Relaxed crystal structures

Mn(OH)3 (Cc), relaxed in r2SCAN+U+rVV10:
{"group": "Ia", "cell": {"a": 7.471, "b": 5.481, "c": 5.137, "beta": 100.35}, "sites": [["Mn", "4a", 0, 0.0027, 0], ["O", "4a", 0.2509, 0.127, 0.0019], ["O", "4a", 0.0711, 0.6468, 0.8408], ["O", "4a", 0.9283, 0.1461, 0.6581], ["H", "4a", 0.2361, 0.2206, 0.8371], ["H", "4a", 0.1989, 0.6317, 0.9267], ["H", "4a", 0.9789, 0.0322, 0.5385]]}

Ga(OH)3 (Cc), relaxed in r2SCAN+U+rVV10:
{"group": "Ia", "cell": {"a": 7.455, "b": 5.18, "c": 5.181, "beta": 98.35}, "sites": [["Ga", "4a", 0, 0.0047, 0], ["O", "4a", 0.2539, 0.1302, -0.0027], ["O", "4a", 0.0682, 0.6662, 0.8408], ["O", "4a", 0.9347, 0.1655, 0.6521], ["H", "4a", 0.2406, 0.2222, 0.831], ["H", "4a", 0.1955, 0.6492, 0.9161], ["H", "4a", 0.9801, 0.0367, 0.5356]]}

MnO(OH)2 (Cm), relaxed in r2SCAN+U+rVV10:
{"group": "Cm", "cell": {"a": 4.879, "b": 8.667, "c": 5.129, "beta": 116.72}, "sites": [["Mn", "4b", 0, 0.3305, 0], ["O", "2a", 0.4684, 0, 0.2316], ["O", "4b", 0.9421, 0.1744, 0.2316], ["O", "2a", 0.5279, 0, 0.7736], ["O", "4b", 0.0841, 0.1863, 0.7826], ["H", "2a", 0.2756, 0, 0.2465], ["H", "4b", 1.0026, 0.1932, 0.4452], ["H", "2a", 0.7101, 0, 0.7404]]}

MnO(OH)2 (Cc), relaxed in r2SCAN+U+rVV10:
{"group": "Ia", "cell": {"a": 7.352, "b": 4.899, "c": 5.021, "beta": 93.7}, "sites": [["Mn", "4a", 0, -0.0134, 0], ["O", "4a", 0.2478, 0.1269, -0.0037], ["O", "4a", 0.0473, 0.6689, 0.8265], ["O", "4a", 0.9456, 0.1714, 0.6665], ["H", "4a", 0.2408, 0.2421, 0.8356], ["H", "4a", 0.9809, 0.0342, 0.5274]]}

Mn(OH)3 (P1), relaxed in r2SCAN+U+rVV10:
{"group": "P1", "cell": {"a": 5.666, "b": 4.928, "c": 5.004, "alpha": 82.38, "beta": 105.21, "gamma": 122.16}, "sites": [["Mn", "1a", 0.334, 0.6685, 0], ["Mn", "1a", 0.7001, 0.3785, 0.0111], ["O", "1a", 0.4422, 0.0318, 0.2118], ["O", "1a", 0.0806, 0.3537, 0.2103], ["O", "1a", 0.7402, 0.6835, 0.2416], ["O", "1a", 0.581, 0.0149, 0.7692], ["O", "1a", 0.9364, 0.7065, 0.7911], ["O", "1a", 0.287, 0.3658, 0.7619], ["H", "1a", 0.4834, 0.0301, 0.4157], ["H", "1a", 0.1642, 0.3816, 0.4125], ["H", "1a", 0.8537, 0.6614, 0.5901], ["H", "1a", 0.7323, 0.975, 0.7705], ["H", "1a", 0.1565, 0.1405, 0.8016], ["H", "1a", 0.8956, 0.9029, 0.2192]]}
